Relaxed surfaces of LaSn3 (R-3m)

Miller indices refer to the conventional cell with roughly a = 6.7 Å, c = 24.3 Å. A slab's termination, or an adsorbate's site, needn't be the most stable one. Unless it was free, the lattice is the bulk crystal's, which may come from another functional.

A (0001) slab (6 La and 18 Sn atoms), relaxed in LDA:
24
Lattice="6.6768 0 0 -3.3384 5.7823 0 0 0 29.1378" pbc="T T F"
Sn 3.338 0.107 7.806
Sn 1.762 2.838 7.806
Sn 4.915 2.838 7.806
La 0 0 7.931
Sn 1.71 0.987 10.451
Sn 4.967 0.987 10.451
Sn 3.338 3.808 10.451
La 0 3.855 10.569
La 3.338 1.927 13.13
Sn 0 1.786 13.237
Sn -1.792 4.889 13.237
Sn 1.792 4.889 13.237
Sn 1.547 0.893 15.901
Sn 5.13 0.893 15.901
Sn 3.338 3.997 15.901
La 0 3.855 16.008
La 3.338 1.927 18.568
Sn 0 1.974 18.686
Sn -1.629 4.795 18.686
Sn 1.629 4.795 18.686
La 0 0 21.207
Sn -1.576 2.945 21.332
Sn 1.576 2.945 21.332
Sn 0 5.675 21.332

A (10-14) slab (18 La and 54 Sn atoms), relaxed in LDA:
72
Lattice="6.6768 0 0 0 22.3575 0 0 0 28.2012" pbc="T T F"
Sn 1.805 20.194 7.951
Sn 4.872 20.194 7.951
Sn 1.506 17.137 8.326
Sn 5.17 17.137 8.326
Sn 1.531 5.78 8.382
Sn 5.145 5.78 8.382
Sn 0 3.304 9.332
Sn 0 14.498 9.469
La 3.338 3.211 9.618
La 3.338 14.514 9.604
Sn 3.338 22.141 9.744
La 0 22.34 9.942
Sn 0 7.813 9.953
Sn 3.338 11.15 9.959
La 0 11.153 10.185
Sn 0 18.966 10.214
La 3.338 7.829 10.492
La 3.338 18.816 10.718
Sn 1.51 5.199 11.415
Sn 5.167 5.199 11.415
Sn 1.476 16.296 11.508
Sn 5.201 16.296 11.508
Sn 1.62 1.975 12.008
Sn 5.056 1.975 12.008
Sn 1.687 13.157 12.055
Sn 4.99 13.157 12.055
Sn 1.814 9.938 12.542
Sn 4.863 9.938 12.542
Sn 1.798 21.13 12.482
Sn 4.879 21.13 12.482
La 0 7.237 13.558
La 0 18.443 13.583
Sn 3.338 7.372 13.747
Sn 3.338 18.538 13.909
Sn 0 3.979 14.085
La 3.338 3.999 14.05
Sn 0 15.175 14.116
La 3.338 15.155 14.151
Sn 3.338 0.616 14.292
Sn 3.338 11.783 14.454
La 0 0.712 14.618
La 0 11.917 14.643
Sn 1.814 9.216 15.659
Sn 4.863 9.216 15.659
Sn 1.798 20.382 15.719
Sn 4.879 20.382 15.719
Sn 1.687 5.997 16.146
Sn 4.99 5.997 16.146
Sn 1.62 17.179 16.193
Sn 5.056 17.179 16.193
Sn 1.476 2.859 16.694
Sn 5.201 2.859 16.694
Sn 1.51 13.956 16.786
Sn 5.167 13.956 16.786
La 3.338 0.339 17.483
La 3.338 11.326 17.709
Sn 0 0.188 17.987
La 0 8.001 18.016
Sn 3.338 8.005 18.242
Sn 0 11.342 18.248
La 0 19.172 18.259
Sn 3.338 19.371 18.457
La 3.338 4.641 18.598
La 3.338 15.944 18.583
Sn 0 4.657 18.732
Sn 0 15.85 18.869
Sn 1.531 13.374 19.82
Sn 5.145 13.374 19.82
Sn 1.506 2.017 19.875
Sn 5.17 2.017 19.875
Sn 1.805 21.318 20.251
Sn 4.872 21.318 20.251

A (10-11) slab (12 La and 36 Sn atoms), relaxed in LDA:
48
Lattice="6.6768 0 0 0 16.6421 0 0 0 26.89" pbc="T T F"
Sn 3.338 0.001 8.106
La 0 0.03 8.277
Sn 0 3.193 9.151
Sn 3.338 11.474 9.163
La 3.338 3.106 9.311
Sn 1.5 5.946 9.388
Sn 5.177 5.946 9.388
La 0 11.449 9.352
Sn 1.861 14.267 9.379
Sn 4.816 14.267 9.379
Sn 1.788 8.901 10.419
Sn 4.889 8.901 10.419
Sn 1.708 0.699 10.799
Sn 4.969 0.699 10.799
Sn 1.504 3.759 11.813
Sn 5.173 3.759 11.813
Sn 1.808 12.026 11.833
Sn 4.869 12.026 11.833
Sn 0 6.584 11.939
Sn 3.338 14.898 12.095
La 0 14.941 12.238
La 3.338 6.493 12.267
Sn 3.338 9.61 13.256
La 0 9.56 13.357
La 3.338 1.439 13.533
Sn 0 1.39 13.634
La 0 4.507 14.623
La 3.338 12.701 14.652
Sn 0 12.743 14.795
Sn 3.338 4.416 14.951
Sn 1.834 7.241 15.077
Sn 4.843 7.241 15.077
Sn 1.531 15.615 15.057
Sn 5.146 15.615 15.057
Sn 1.631 10.301 16.091
Sn 5.046 10.301 16.091
Sn 1.551 2.099 16.471
Sn 5.126 2.099 16.471
Sn 1.838 5.054 17.502
Sn 4.838 5.054 17.502
Sn 1.478 13.375 17.511
Sn 5.199 13.375 17.511
La 3.338 16.193 17.538
La 0 7.894 17.579
Sn 3.338 7.806 17.739
Sn 0 16.168 17.727
La 3.338 10.969 18.613
Sn 0 10.999 18.784

A (02-21) slab (12 La and 36 Sn atoms), relaxed in LDA:
48
Lattice="6.6768 0 0 -3.3384 16.3038 0 0 0 25.6805" pbc="T T F"
Sn 1.916 2.828 7.811
Sn 4.761 2.828 7.811
Sn 0 10.821 8.025
La 3.338 10.839 8.211
Sn 3.338 0.117 8.51
Sn -1.588 8.099 8.548
Sn 1.588 8.099 8.548
La 0 0.282 8.697
Sn 3.338 5.272 8.857
Sn -1.502 13.529 9.121
Sn 1.502 13.529 9.121
La 0 5.199 9.151
Sn -1.518 10.592 10.739
Sn 1.518 10.592 10.739
Sn 0 2.436 11.023
La 3.338 2.475 10.974
Sn 0 7.769 11.336
Sn -1.637 15.919 11.329
Sn 1.637 15.919 11.329
La 3.338 7.828 11.515
Sn 0 13.189 11.842
Sn 1.526 5.053 12.042
Sn 5.151 5.053 12.042
La 3.338 13.19 12.057
Sn 1.526 2.074 13.638
Sn 5.151 2.074 13.638
La 0 10.241 13.624
Sn 3.338 10.242 13.839
La 0 15.602 14.165
Sn 3.338 15.662 14.344
Sn 1.702 7.512 14.351
Sn 4.975 7.512 14.351
Sn 0 4.691 14.658
La 3.338 4.652 14.707
Sn -1.82 12.839 14.942
Sn 1.82 12.839 14.942
La 0 1.928 16.53
Sn -1.837 9.901 16.559
Sn 1.837 9.901 16.559
Sn 3.338 1.854 16.823
La 0 6.844 16.983
Sn -1.751 15.331 17.132
Sn 1.751 15.331 17.132
Sn 3.338 7.01 17.17
La 0 12.591 17.47
Sn 3.338 12.609 17.656
Sn 1.916 4.298 17.869
Sn 4.761 4.298 17.869
